Relaxed structures from a DFT study of these cases:
- the reaction Hf* + TMEDA(g) → Hf(TMEDA)* (TMEDA = tetramethylethylenediamine) at a top Hf atom (originally bonded to already come out onto the surface, 6.3 Å from its site, and has 6 F) on fluorinated monoclinic HfO2(-111), with 18.3 F per nm²
- the reaction Hf(TMEDA)* + 4 F* → Hf vacancy + HfF4(TMEDA)(g) (TMEDA = tetramethylethylenediamine) at a top Hf atom (originally bonded to already come out onto the surface, 6.3 Å from its site, and has 6 F) on fluorinated monoclinic HfO2(-111), with 18.3 F per nm²
- the reaction Hf* + 4 F* → Hf vacancy + HfF4(g) at a top Hf atom (originally bonded to already come out onto the surface, 6.3 Å from its site, and has 6 F) on fluorinated monoclinic HfO2(-111), with 18.3 F per nm²
- the reaction Hf* + 4 F* + TMEDA(g) → Hf vacancy + HfF4(TMEDA)(g) (TMEDA = tetramethylethylenediamine) at a top Hf atom (originally bonded to already come out onto the surface, 6.3 Å from its site, and has 6 F) on fluorinated monoclinic HfO2(-111), with 18.3 F per nm²
- a top Hf atom (originally bonded to already come out onto the surface, 6.3 Å from its site, and has 6 F) carrying 1 TMEDA (TMEDA = tetramethylethylenediamine) on fluorinated monoclinic HfO2(-111), with 18.3 F per nm²

They can include metastable forms and reference structures, such as a clean host or a free molecule. Learned potentials proposed many of the starting structures, and made any amorphous part.

A slab (C6F48H16Hf36N2O48), relaxed in r2SCAN+rVV10 with the first 48 atoms held:
156
Lattice="11.8704 0 0 -4.9449 11.0328 0 0 0 30" pbc="T T F"
F 9.338 1.95 6.002
F 3.736 5.632 6
F -1.868 9.308 6
F 6.496 1.331 6.55
F 0.893 5.012 6.549
F 7.156 8.689 6.55
F 2.478 2.904 6.79
F 8.741 6.584 6.793
F 3.136 10.257 6.793
F -0.059 2.375 6.91
F 6.208 6.051 6.912
F 0.603 9.726 6.913
F 7.902 3.656 7.112
F 2.297 7.333 7.113
F -3.308 11.009 7.113
F 10.588 0.273 7.436
F 4.982 3.952 7.436
F -0.624 7.63 7.437
O 4.238 0.622 7.831
Hf 9.644 2.478 7.787
O -1.368 4.301 7.831
Hf 4.039 6.155 7.787
O 4.898 7.978 7.832
Hf -1.566 9.832 7.787
Hf 6.326 0.195 8.047
Hf 0.721 3.875 8.045
Hf 6.986 7.552 8.046
Hf 3.796 2.488 8.232
Hf -1.809 6.166 8.234
Hf 4.457 9.844 8.233
F 8.348 0.873 8.5
F 2.743 4.551 8.499
F -2.862 8.229 8.502
Hf 0.484 0.349 8.714
Hf 6.749 4.027 8.713
Hf 1.143 7.705 8.713
F 1.806 2.053 8.871
O 5.873 2.157 8.941
F 8.072 5.729 8.873
O 0.267 5.835 8.941
F 2.467 9.407 8.875
O 6.533 9.512 8.942
O -0.677 2.062 9.205
O 5.588 5.74 9.205
O -0.017 9.419 9.206
O 8.494 3.226 9.455
O 2.889 6.904 9.455
O -2.716 10.583 9.456
O 3.79 2.91 10.194
O -1.788 6.588 10.167
O 4.481 10.294 10.163
O 6.587 0.216 10.491
O 1.003 3.845 10.503
O 7.277 7.556 10.467
O 0.216 0.264 10.795
O 6.48 3.936 10.822
O 0.869 7.619 10.812
Hf 5.461 2.005 11.128
Hf -0.071 5.645 11.103
Hf 6.144 9.313 11.071
Hf -0.276 2.304 11.242
O 4.874 7.764 11.185
O 4.194 0.416 11.302
O -1.376 4.087 11.297
Hf 5.976 5.99 11.304
Hf 0.382 9.668 11.289
Hf 8.542 3.505 11.52
Hf 2.931 7.131 11.514
Hf -2.679 10.844 11.483
O 9.65 1.693 11.583
O 4.051 5.344 11.568
O -1.577 9.053 11.582
Hf 8.355 0.123 11.707
Hf -2.856 7.457 11.699
Hf 2.762 3.793 11.827
O 8.025 5.55 12.002
O 2.432 9.222 11.963
O 1.756 1.817 12.059
O 7.223 1.911 12.326
O 1.665 5.589 12.266
O -3.981 9.281 12.287
O -1.176 6.534 12.619
O 5.127 10.177 12.641
O 4.428 2.814 12.722
F -0.231 2.562 13.326
O 0.496 9.996 13.343
O 5.996 6.326 13.356
O 3.446 7.528 13.524
O 8.697 3.665 13.586
O 8.067 0.011 13.838
O -2.335 10.912 13.755
O -3.237 7.332 13.857
O 2.326 3.651 13.991
F 0.843 7.463 13.976
Hf 7.669 5.369 14.126
Hf 2.239 9.104 14.07
Hf 1.437 1.698 14.217
O 0.193 0.061 14.313
F -0.043 5.005 14.314
O 6.375 3.768 14.423
Hf -3.526 9.311 14.445
Hf 7.662 2.13 14.462
Hf -1.188 6.845 14.578
Hf 5.194 10.724 14.578
F 5.684 1.3 14.689
F 9.746 1.664 14.729
F 6.244 8.734 14.654
Hf 4.447 3.368 14.775
O 3.93 5.276 15.039
Hf 1.804 5.512 15.023
Hf 4.841 7.046 15.026
O -1.506 8.812 14.963
Hf -0.603 10.641 14.975
F 3.322 1.6 15.23
F 3.979 9.218 15.34
F 9.367 5.565 15.433
F 6.698 6.18 15.733
F 1.169 9.694 15.718
F 2.571 7.283 15.778
F 0.826 2.167 15.945
F 0.124 6.566 16.114
F 7.767 0.875 16.234
F 8.208 3.163 16.207
F -3.768 9.509 16.334
F 4.886 3.044 16.615
F 1.821 4.57 16.635
F 10.192 0.105 16.654
F 4.941 7.468 16.899
F -0.851 10.792 16.863
F -1.292 2.97 17.265
H 2.699 9.643 17.389
Hf 9.137 1.771 17.572
H 0.174 0.067 18.095
H 6.161 0.279 18.068
H 4.276 9.389 18.13
H 0.548 1.794 18.209
C 3.248 9.675 18.323
C 0.199 0.926 18.761
N 8.093 0.009 18.885
F 8.24 2.754 18.937
C 6.651 0.32 19.039
H 2.794 8.954 19.013
N 10.709 1.203 19.292
H 6.529 1.312 19.464
H 5.61 10.163 19.521
H 0.877 0.717 19.595
H -0.758 3.244 19.596
H 1.236 10.608 19.691
C 10.243 0.025 20.062
C 8.741 0.05 20.214
C -1.051 2.379 20.188
H 8.418 0.966 20.711
H 9.865 2.588 20.663
H 3.459 10.232 20.821
H -0.289 2.184 20.95
H 10.733 0.001 21.042

A slab (C6F48H16Hf36N2O48), relaxed in r2SCAN+rVV10 with the first 48 atoms held:
156
Lattice="11.8704 0 0 -4.9449 11.0328 0 0 0 30" pbc="T T F"
F 9.338 1.95 6.002
F 3.736 5.632 6
F -1.868 9.308 6
F 6.496 1.331 6.55
F 0.893 5.012 6.549
F 7.156 8.689 6.55
F 2.478 2.904 6.79
F 8.741 6.584 6.793
F 3.136 10.257 6.793
F -0.059 2.375 6.91
F 6.208 6.051 6.912
F 0.603 9.726 6.913
F 7.902 3.656 7.112
F 2.297 7.333 7.113
F -3.308 11.009 7.113
F 10.588 0.273 7.436
F 4.982 3.952 7.436
F -0.624 7.63 7.437
O 4.238 0.622 7.831
Hf 9.644 2.478 7.787
O -1.368 4.301 7.831
Hf 4.039 6.155 7.787
O 4.898 7.978 7.832
Hf -1.566 9.832 7.787
Hf 6.326 0.195 8.047
Hf 0.721 3.875 8.045
Hf 6.986 7.552 8.046
Hf 3.796 2.488 8.232
Hf -1.809 6.166 8.234
Hf 4.457 9.844 8.233
F 8.348 0.873 8.5
F 2.743 4.551 8.499
F -2.862 8.229 8.502
Hf 0.484 0.349 8.714
Hf 6.749 4.027 8.713
Hf 1.143 7.705 8.713
F 1.806 2.053 8.871
O 5.873 2.157 8.941
F 8.072 5.729 8.873
O 0.267 5.835 8.941
F 2.467 9.407 8.875
O 6.533 9.512 8.942
O -0.677 2.062 9.205
O 5.588 5.74 9.205
O -0.017 9.419 9.206
O 8.494 3.226 9.455
O 2.889 6.904 9.455
O -2.716 10.583 9.456
O 3.786 2.896 10.177
O -1.813 6.575 10.175
O 4.48 10.275 10.173
O 6.597 0.196 10.463
O 0.966 3.811 10.467
O 7.286 7.558 10.508
O 0.226 0.26 10.809
O 6.486 3.932 10.806
O 0.854 7.637 10.808
Hf 5.497 1.967 11.047
Hf -0.098 5.642 11.083
Hf 6.163 9.316 11.097
Hf -0.298 2.291 11.248
O 4.891 7.765 11.242
O 4.199 0.431 11.276
O -1.387 4.07 11.338
Hf 5.966 5.982 11.301
Hf 0.365 9.669 11.316
Hf 8.53 3.493 11.527
O 4.037 5.349 11.514
Hf 2.915 7.133 11.514
Hf -2.67 10.834 11.515
O 9.626 1.688 11.572
O -1.584 9.041 11.568
Hf 8.355 0.101 11.717
Hf 2.721 3.833 11.758
Hf -2.858 7.459 11.752
O 8 5.532 12.041
O 2.413 9.223 11.986
O 1.737 1.837 12.103
O 1.656 5.59 12.119
O 7.206 1.889 12.299
O -3.969 9.283 12.365
O 4.515 2.917 12.617
O -1.178 6.502 12.633
O 5.133 10.227 12.634
F -0.276 2.439 13.355
O 5.88 6.103 13.393
O 0.442 10.023 13.373
O 3.426 7.487 13.54
O 8.685 3.621 13.636
O -2.271 10.984 13.647
O 2.423 3.651 13.887
O -3.235 7.294 13.886
O 3.105 11.025 13.893
F 0.794 7.492 14.014
Hf 2.156 9.062 14.077
Hf 1.458 1.651 14.192
Hf 7.667 5.36 14.154
F 0.098 4.978 14.274
O 0.205 0.051 14.438
F 6.105 8.628 14.415
Hf 7.708 2.039 14.465
Hf 4.524 3.254 14.519
F 5.599 1.316 14.583
Hf -1.118 6.768 14.595
Hf -3.522 9.303 14.581
Hf 5.169 10.594 14.612
O 6.45 3.695 14.697
F 9.742 1.523 14.955
Hf 4.735 6.887 15.013
O -1.489 8.712 15.009
Hf -0.673 10.588 15.128
F 3.329 1.786 15.342
O 3.973 5.019 15.297
F 9.399 5.476 15.435
F 3.807 9.165 15.369
Hf 1.785 5.029 15.494
F 0.929 2.886 15.713
F 6.645 6.118 15.735
F 1.101 9.545 15.743
F 2.592 6.92 15.815
F -2.664 10.663 15.979
F 0.142 6.287 16.201
F 7.683 8.607 16.294
F 7.588 1.772 16.354
F 5.696 10.292 16.562
F 5.117 7.687 16.787
F 4.671 0.232 16.864
H -0.641 1.489 17.295
F 2.031 4.516 17.279
H 9.122 0.772 18.032
H 0.842 1.042 18.167
Hf 6.351 9.017 18.227
C -0.188 1.375 18.277
F -3.789 9.871 18.485
F 6.98 7.234 18.579
H -0.207 2.353 18.773
F 4.518 9.035 18.886
N 10.918 0.382 19.056
C 9.504 0.796 19.05
H 9.407 1.819 19.435
H 8.901 0.117 19.644
H 0.662 0.388 20.368
C 11.445 0.374 20.434
H -3.516 7.845 20.542
N 6.569 8.936 20.626
H -3.287 9.583 20.705
H 6.203 6.875 20.774
H 4.753 7.894 20.842
H 11.132 1.286 20.962
C -3.893 8.742 21.027
C 5.787 7.802 21.162
H 4.947 10.121 21.173
C 6.034 10.191 21.202
H -3.831 8.628 22.116
H 5.841 7.798 22.257
H 6.336 10.271 22.254

A slab (C6F48H16Hf36N2O48), relaxed in r2SCAN+rVV10 with the first 48 atoms held:
156
Lattice="11.8704 0 0 -4.9449 11.0328 0 0 0 30" pbc="T T F"
F 9.338 1.95 6.002
F 3.736 5.632 6
F -1.868 9.308 6
F 6.496 1.331 6.55
F 0.893 5.012 6.549
F 7.156 8.689 6.55
F 2.478 2.904 6.79
F 8.741 6.584 6.793
F 3.136 10.257 6.793
F -0.059 2.375 6.91
F 6.208 6.051 6.912
F 0.603 9.726 6.913
F 7.902 3.656 7.112
F 2.297 7.333 7.113
F -3.308 11.009 7.113
F 10.588 0.273 7.436
F 4.982 3.952 7.436
F -0.624 7.63 7.437
O 4.238 0.622 7.831
Hf 9.644 2.478 7.787
O -1.368 4.301 7.831
Hf 4.039 6.155 7.787
O 4.898 7.978 7.832
Hf -1.566 9.832 7.787
Hf 6.326 0.195 8.047
Hf 0.721 3.875 8.045
Hf 6.986 7.552 8.046
Hf 3.796 2.488 8.232
Hf -1.809 6.166 8.234
Hf 4.457 9.844 8.233
F 8.348 0.873 8.5
F 2.743 4.551 8.499
F -2.862 8.229 8.502
Hf 0.484 0.349 8.714
Hf 6.749 4.027 8.713
Hf 1.143 7.705 8.713
F 1.806 2.053 8.871
O 5.873 2.157 8.941
F 8.072 5.729 8.873
O 0.267 5.835 8.941
F 2.467 9.407 8.875
O 6.533 9.512 8.942
O -0.677 2.062 9.205
O 5.588 5.74 9.205
O -0.017 9.419 9.206
O 8.494 3.226 9.455
O 2.889 6.904 9.455
O -2.716 10.583 9.456
O 3.787 2.903 10.179
O -1.808 6.569 10.176
O 4.481 10.281 10.169
O 6.595 0.2 10.462
O 0.972 3.835 10.469
O 7.277 7.554 10.498
O 0.215 0.255 10.81
O 6.482 3.935 10.809
O 0.864 7.626 10.811
Hf 5.49 1.972 11.052
Hf -0.096 5.647 11.093
Hf 6.161 9.318 11.097
O 4.879 7.767 11.237
O 4.207 0.43 11.281
Hf -0.284 2.29 11.256
O -1.379 4.075 11.35
Hf 5.967 5.984 11.296
Hf 0.363 9.667 11.308
Hf 8.535 3.496 11.524
O 4.03 5.345 11.525
Hf 2.921 7.127 11.509
O -1.581 9.044 11.549
Hf -2.675 10.849 11.519
O 9.632 1.69 11.581
Hf 8.357 0.109 11.707
Hf -2.854 7.464 11.741
Hf 2.705 3.811 11.764
O 8.014 5.53 12.029
O 2.424 9.22 11.979
O 1.743 1.846 12.063
O 1.648 5.584 12.201
O 7.2 1.897 12.29
O -3.959 9.271 12.339
O 4.48 2.915 12.638
O -1.154 6.54 12.638
O 5.109 10.211 12.634
F -0.265 2.424 13.349
O 5.928 6.187 13.369
O 0.441 9.963 13.371
O 8.668 3.624 13.635
O 3.389 7.451 13.557
O -2.245 10.977 13.629
O 8.036 0.006 13.885
O 2.346 3.645 13.926
O -3.23 7.292 13.878
Hf 7.658 5.361 14.142
F 0.88 7.386 14.074
Hf 2.18 9.091 14.063
Hf 1.455 1.627 14.26
F 0.004 4.951 14.302
O -4.731 11.024 14.329
F 6.145 8.644 14.397
F 5.578 1.309 14.546
Hf 7.672 2.05 14.452
Hf 4.474 3.296 14.535
Hf -1.171 6.775 14.609
Hf -3.51 9.306 14.557
Hf 5.202 10.654 14.604
O 6.413 3.713 14.668
F 9.708 1.551 14.965
Hf 4.815 6.994 15.003
O -1.475 8.72 15.005
O 3.998 5.146 15.113
Hf 1.839 5.415 15.107
Hf -0.669 10.598 15.118
F 3.881 9.181 15.315
F 3.341 1.803 15.364
F 9.359 5.486 15.452
F 6.644 6.121 15.736
F 1.135 9.568 15.73
F 0.671 2.256 15.869
F 2.727 7.086 15.92
F -2.668 10.692 15.935
F 0.149 6.43 16.155
F 7.514 1.805 16.341
F 7.727 8.617 16.278
F 5.719 10.329 16.551
F 1.876 4.43 16.688
F 5.203 7.76 16.801
F 4.663 0.204 16.869
H 9.016 0.685 17.742
H -0.626 1.474 17.715
Hf 6.393 9.038 18.243
F -3.916 10.192 18.327
F 7.2 7.317 18.537
C 9.063 0.447 18.8
C -0.609 1.368 18.797
H 3.512 10.602 19.005
H 0.428 1.248 19.095
F 4.687 8.68 19.116
N 10.463 0.191 19.189
H 10.842 2.274 19.251
H 8.666 1.31 19.35
H -2.803 9.332 20.105
H -3.29 7.65 20.379
N 7.035 9.057 20.577
C 10.505 0.011 20.653
C -3.415 8.675 20.718
H -4.165 11.02 20.738
H 6.328 7.113 20.903
H 4.724 10.401 20.928
C 6.865 10.429 21.103
H 10.36 0.979 21.154
H 5.183 8.377 21.343
C 6.232 8.097 21.358
H -3.112 8.755 21.768
H 6.917 10.414 22.2
H 6.597 8.061 22.391
